Relaxed structures from a DFT study of Al on Ni's site paired with one Ni vacancy in Ni5Al3 (Cmmm)

They can include metastable forms and reference structures, such as a clean host or a free molecule. Learned potentials proposed many of the starting structures, and made any amorphous part.

A periodic cell (Al49Ni78), relaxed in r2SCAN:
127
Lattice="-6.5772 7.4016 -7.4559 -6.5772 -7.4016 7.4559 6.5772 7.4016 7.4559" pbc="T T T"
Al -6.593 5.782 -5.574
Al -6.585 3.714 -3.739
Ni -4.933 5.56 -3.73
Al -3.18 2.07 -1.955
Al -9.869 2.06 -1.861
Ni -8.08 3.713 -1.907
Al -3.29 5.323 -1.874
Al -6.603 5.784 -1.885
Ni -4.767 7.405 -1.882
Ni -1.778 7.405 -1.867
Al -3.276 9.467 -1.866
Ni -5.133 3.653 -1.848
Al -9.862 0.006 0.018
Ni -6.566 0.049 -0.014
Ni -0.019 0.01 0.012
Ni -8.216 1.848 0.006
Al -4.932 1.85 -0.025
Ni -1.648 1.853 0.005
Ni -9.845 3.69 0.012
Ni -3.298 3.651 -0.014
Al -0.002 3.695 0.018
Al -6.709 3.785 -0.03
Ni -1.655 5.544 -0.001
Ni -4.934 5.559 -0.047
Al -3.285 7.394 -0.022
Ni 0.006 7.388 0.011
Ni -1.631 9.241 -0.009
Ni -3.277 11.101 -0.016
Al 0.002 11.09 0.024
Ni -1.604 12.913 -0.004
Al -6.543 -1.614 1.849
Ni -4.71 0.013 1.751
Ni -5.154 3.687 1.751
Al -3.32 5.314 1.849
Ni -4.761 7.398 1.842
Al -3.302 9.46 1.837
Ni -11.338 0.019 1.88
Ni -8.376 -0.001 1.876
Ni -1.861 0.004 1.919
Al -0.022 1.632 1.88
Al -9.842 2.068 1.88
Ni -8.004 3.696 1.919
Ni -1.488 3.702 1.875
Ni 1.474 3.681 1.88
Al -0.007 5.75 1.867
Al -6.567 5.767 1.857
Ni -1.825 7.386 1.852
Al -0.004 9.033 1.871
Ni -1.488 11.098 1.864
Ni 1.482 11.108 1.876
Al -6.596 1.624 1.958
Al -3.267 2.077 1.958
Ni -9.859 -3.689 3.715
Ni -4.939 -1.867 3.729
Ni -8.2 -1.841 3.725
Ni -1.68 -1.831 3.726
Al -9.849 0.005 3.736
Ni -6.5 0.006 3.741
Al -3.431 0.04 3.733
Ni -0.012 0.009 3.732
Ni 1.645 1.85 3.73
Ni -9.852 3.691 3.732
Al -6.434 3.661 3.733
Ni -3.363 3.694 3.741
Al -0.015 3.695 3.736
Ni -8.185 5.531 3.726
Ni -1.664 5.542 3.726
Ni 1.646 5.542 3.726
Ni -4.924 5.567 3.729
Ni -6.559 7.402 3.718
Al -3.303 7.395 3.717
Ni -0.005 7.39 3.715
Ni -1.685 9.247 3.69
Ni 1.645 9.252 3.732
Ni -1.68 1.847 3.762
Ni -8.184 1.853 3.762
Ni 4.793 7.388 5.549
Al -0.107 9.032 5.501
Ni -8.02 -3.682 5.588
Ni -5.107 -3.714 5.608
Al -3.307 -2.066 5.594
Al -6.563 -1.649 5.608
Ni -1.869 0.019 5.569
Al -6.501 1.633 5.577
Al -0.011 1.635 5.59
Al -3.363 2.068 5.577
Ni -7.995 3.681 5.569
Ni -1.509 3.697 5.589
Ni 1.48 3.697 5.574
Al -3.301 5.349 5.608
Al 3.316 5.318 5.57
Al -6.557 5.766 5.594
Al 0.003 5.779 5.582
Ni -4.756 7.414 5.608
Ni -1.844 7.382 5.588
Ni 1.846 7.449 5.608
Ni -4.757 -0.052 5.664
Ni -5.107 3.752 5.663
Ni -0.011 0.001 7.44
Ni -1.656 1.861 7.447
Ni 1.645 1.85 7.434
Al -0.001 3.708 7.434
Ni 1.647 5.543 7.409
Al 3.423 7.317 7.426
Ni -4.932 -5.551 7.475
Ni -4.918 -1.88 7.498
Ni -1.683 -1.811 7.452
Al -3.288 0.012 7.481
Ni -4.932 1.85 7.47
Ni -3.293 3.714 7.467
Ni -4.946 5.581 7.498
Ni -1.632 5.558 7.455
Al -3.271 -2.082 9.337
Ni -4.769 -0.006 9.332
Ni -1.799 0.004 9.32
Al 0.015 1.642 9.293
Al -3.283 2.069 9.327
Ni -1.462 3.716 9.308
Ni 1.474 3.704 9.298
Al 3.28 5.335 9.312
Al -3.28 5.352 9.323
Ni -1.602 1.855 11.145
Al -3.279 -0.014 11.172
Ni 1.645 1.85 11.177
Al 0.016 3.707 11.173
Ni 3.272 3.7 11.174
Al 0.005 1.641 13.051

A periodic cell (Al49Ni78), relaxed in r2SCAN:
127
Lattice="-6.5772 7.4016 -7.4559 -6.5772 -7.4016 7.4559 6.5772 7.4016 7.4559" pbc="T T T"
Al -6.569 5.747 -5.596
Ni -8.206 5.545 -3.729
Ni -4.952 5.535 -3.729
Ni -6.567 7.394 -3.722
Al -3.312 7.386 -3.72
Al -9.883 2.066 -1.871
Al -3.173 2.075 -1.942
Ni -8.073 3.703 -1.892
Al -3.317 5.313 -1.866
Al -6.58 5.748 -1.861
Ni -4.781 7.384 -1.861
Al -3.322 9.457 -1.853
Ni -5.139 3.626 -1.827
Ni -1.868 7.391 -1.827
Ni -6.581 0.058 0.018
Ni -8.253 1.84 0.007
Al -4.934 1.837 0.016
Ni -1.603 1.863 -0.01
Ni -3.287 3.638 -0.003
Al -6.708 3.75 0.01
Ni -4.943 5.506 0.006
Ni -1.667 5.556 -0.005
Ni -6.569 7.389 0.008
Al -3.337 7.384 0.014
Ni -1.668 9.235 -0.006
Ni -1.593 12.902 -0.012
Ni -8.472 -0.017 1.833
Ni -4.67 0.055 1.797
Ni -5.137 3.607 1.836
Al -6.563 -1.535 1.902
Ni -11.352 -0.002 1.86
Ni -1.782 -0.009 1.89
Al 0.009 1.648 1.862
Al -9.892 2.057 1.868
Al -3.167 2.068 1.94
Ni -8.073 3.676 1.9
Ni -1.441 3.728 1.863
Ni 1.468 3.712 1.857
Al -3.313 5.3 1.861
Al -6.582 5.737 1.87
Al 0.004 5.779 1.852
Ni -4.783 7.384 1.872
Ni -1.829 7.391 1.853
Al -0.007 9.026 1.858
Al -3.315 9.467 1.85
Ni -1.478 11.086 1.853
Ni 1.471 11.086 1.859
Al -6.669 1.52 2.018
Ni -3.299 -3.689 3.719
Al -6.563 -3.649 3.715
Ni -8.21 -1.822 3.724
Ni -4.942 -1.806 3.723
Al -3.273 0.003 3.736
Ni -4.928 1.822 3.721
Ni 1.629 1.855 3.732
Al -6.578 3.655 3.733
Ni -3.282 3.704 3.737
Al 0.014 3.726 3.736
Ni 3.268 3.709 3.733
Ni -8.213 5.536 3.725
Ni -4.944 5.526 3.725
Ni -1.646 5.557 3.727
Ni 1.646 5.571 3.727
Ni -6.567 7.395 3.718
Al -3.31 7.387 3.717
Ni -0.004 7.401 3.717
Ni -1.69 9.244 3.693
Ni 1.647 9.247 3.734
Al -0.002 11.087 3.72
Ni -8.272 1.828 3.762
Ni -1.589 1.861 3.762
Al -6.574 -1.563 5.548
Al -6.586 1.561 5.535
Ni 4.801 7.392 5.544
Al -0.11 9.024 5.52
Ni -8.026 -3.655 5.578
Ni -5.103 -3.673 5.583
Al -3.288 -2.048 5.582
Ni -4.723 0.01 5.62
Ni -1.794 0.008 5.6
Al 0.018 1.651 5.611
Al -3.268 2.063 5.59
Ni -8.062 3.667 5.588
Ni -5.099 3.666 5.583
Ni -1.464 3.722 5.602
Ni 1.475 3.727 5.599
Al -3.304 5.329 5.593
Al 3.299 5.341 5.584
Al -6.568 5.734 5.578
Al 0.015 5.805 5.599
Ni -4.78 7.401 5.576
Ni -1.851 7.383 5.589
Ni 1.851 7.468 5.626
Ni -4.949 -5.537 7.445
Al -6.566 -3.664 7.442
Ni -6.583 0.002 7.435
Al -6.572 3.65 7.44
Ni -4.957 5.529 7.446
Al 3.451 7.333 7.435
Ni -6.577 7.398 7.444
Al -3.341 7.397 7.436
Ni -3.29 -3.699 7.455
Ni -4.913 -1.83 7.452
Ni -1.674 -1.824 7.461
Al -3.264 0.022 7.471
Ni -4.925 1.84 7.45
Ni -1.62 1.868 7.463
Ni 1.633 1.863 7.462
Ni -3.286 3.699 7.454
Al 0.011 3.747 7.465
Ni 3.281 3.714 7.454
Ni -1.648 5.569 7.457
Ni 1.655 5.593 7.456
Al -3.288 -2.061 9.325
Ni -4.761 0.009 9.318
Ni -1.793 0.008 9.326
Al 0.018 1.66 9.309
Al -3.277 2.073 9.32
Ni -1.469 3.737 9.316
Ni 1.48 3.744 9.319
Al -3.308 5.338 9.316
Al 3.305 5.35 9.323
Ni -1.597 1.87 11.146
Al -3.28 0.004 11.174
Ni 1.636 1.864 11.177
Ni -3.291 3.707 11.173
Al 0.008 1.661 13.034

A periodic cell (Al49Ni78), relaxed in r2SCAN:
127
Lattice="-6.5772 7.4016 -7.4559 -6.5772 -7.4016 7.4559 6.5772 7.4016 7.4559" pbc="T T T"
Al -6.569 5.767 -5.599
Ni -9.862 3.701 -3.726
Al -6.571 3.723 -3.749
Ni -8.216 5.54 -3.741
Ni -4.913 5.565 -3.743
Ni -6.576 7.399 -3.737
Ni -4.93 9.248 -3.736
Al -9.835 2.055 -1.851
Ni -8.044 3.723 -1.87
Ni -5.114 3.723 -1.865
Al -3.297 5.338 -1.86
Al -6.572 5.776 -1.873
Ni -4.747 7.411 -1.876
Ni -1.829 7.38 -1.855
Al -3.258 9.462 -1.888
Al -3.322 2.065 -1.848
Al -9.815 -0.004 0.014
Ni -11.495 1.841 0.001
Ni -1.627 1.846 -0.031
Ni -8.184 1.873 0
Ni -4.975 1.878 0.019
Al -6.581 3.696 0.024
Ni -3.296 3.712 -0.005
Ni -1.637 5.546 0.001
Ni -4.94 5.56 -0.007
Al -3.293 7.392 0.003
Ni 0 7.4 0.001
Ni -4.918 9.242 -0.008
Ni -1.677 9.259 0.024
Al -6.57 0.103 0.139
Ni -1.808 -0.012 1.834
Al -3.217 2.053 1.783
Ni -8.081 3.715 1.834
Ni -11.332 0.005 1.86
Ni -8.312 0.025 1.9
Ni -4.782 -0.008 1.897
Al 0.004 1.635 1.853
Al -9.839 2.052 1.863
Ni -5.119 3.703 1.881
Ni -1.468 3.706 1.856
Ni 1.488 3.691 1.861
Al -3.304 5.322 1.859
Al -6.592 5.776 1.856
Al 0.001 5.757 1.866
Ni -4.762 7.391 1.865
Ni -1.816 7.393 1.863
Al -0.002 9.047 1.852
Al -3.299 9.46 1.869
Ni -1.489 11.109 1.856
Ni 1.492 11.117 1.854
Al -6.576 -1.727 1.972
Al -5.178 1.827 3.474
Al -9.844 0.015 3.72
Al -3.223 -0.032 3.715
Ni -1.63 1.845 3.716
Ni -8.142 1.863 3.694
Ni -3.341 3.616 3.708
Ni -9.847 3.692 3.724
Al 0.009 3.687 3.712
Al -6.712 3.847 3.713
Ni -1.677 5.53 3.717
Ni 1.667 5.548 3.714
Ni -4.913 5.551 3.734
Ni -6.573 7.395 3.731
Al -3.283 7.394 3.732
Ni -0.005 7.397 3.713
Al 3.256 7.428 3.73
Ni -4.914 9.24 3.74
Ni -1.651 9.255 3.711
Ni 1.636 9.261 3.714
Ni 3.28 11.095 3.728
Ni -8.242 -1.871 3.753
Ni -4.917 -1.856 3.752
Ni -6.604 -0.018 3.756
Ni -5.151 3.672 5.543
Al 0.001 5.704 5.519
Al -0.007 9.121 5.525
Ni -8.06 -3.712 5.599
Ni -5.086 -3.712 5.601
Al -3.289 -2.058 5.598
Al -6.566 -1.64 5.598
Ni -4.758 0.046 5.554
Ni -1.821 0.002 5.598
Al 0.003 1.625 5.587
Al -3.271 2.064 5.599
Ni -8.065 3.736 5.622
Ni -1.471 3.687 5.581
Ni 1.476 3.678 5.582
Al -3.286 5.316 5.598
Al 3.252 5.349 5.61
Al -6.575 5.786 5.601
Ni -4.737 7.395 5.61
Ni -1.769 7.396 5.581
Ni 1.756 7.413 5.589
Ni 4.743 7.411 5.596
Al -6.663 1.644 5.655
Ni -1.647 -1.837 7.445
Al -3.306 0.003 7.447
Ni -4.934 1.862 7.437
Al -6.566 -3.707 7.453
Ni -3.288 -3.699 7.453
Ni -4.938 -1.852 7.457
Ni 0.001 0.004 7.45
Ni -1.647 1.843 7.46
Al -6.569 3.715 7.459
Ni -3.28 3.712 7.45
Al 0.001 3.663 7.455
Ni 3.265 3.713 7.454
Ni -4.919 5.563 7.463
Ni -1.543 5.558 7.46
Ni 1.539 5.552 7.458
Ni 4.928 5.56 7.456
Ni -6.57 7.4 7.454
Al 3.25 7.397 7.452
Al -3.286 -2.057 9.306
Ni -4.772 0.004 9.308
Ni -1.829 0.013 9.318
Al 0.007 1.624 9.328
Al -3.296 2.064 9.31
Ni -1.472 3.678 9.33
Ni 1.471 3.682 9.327
Al 3.264 5.341 9.304
Al -3.248 5.357 9.309
Ni -1.713 -1.787 11.195
Ni -1.657 1.842 11.193
Al 0.005 3.671 11.209
Al 0.014 1.621 13.043
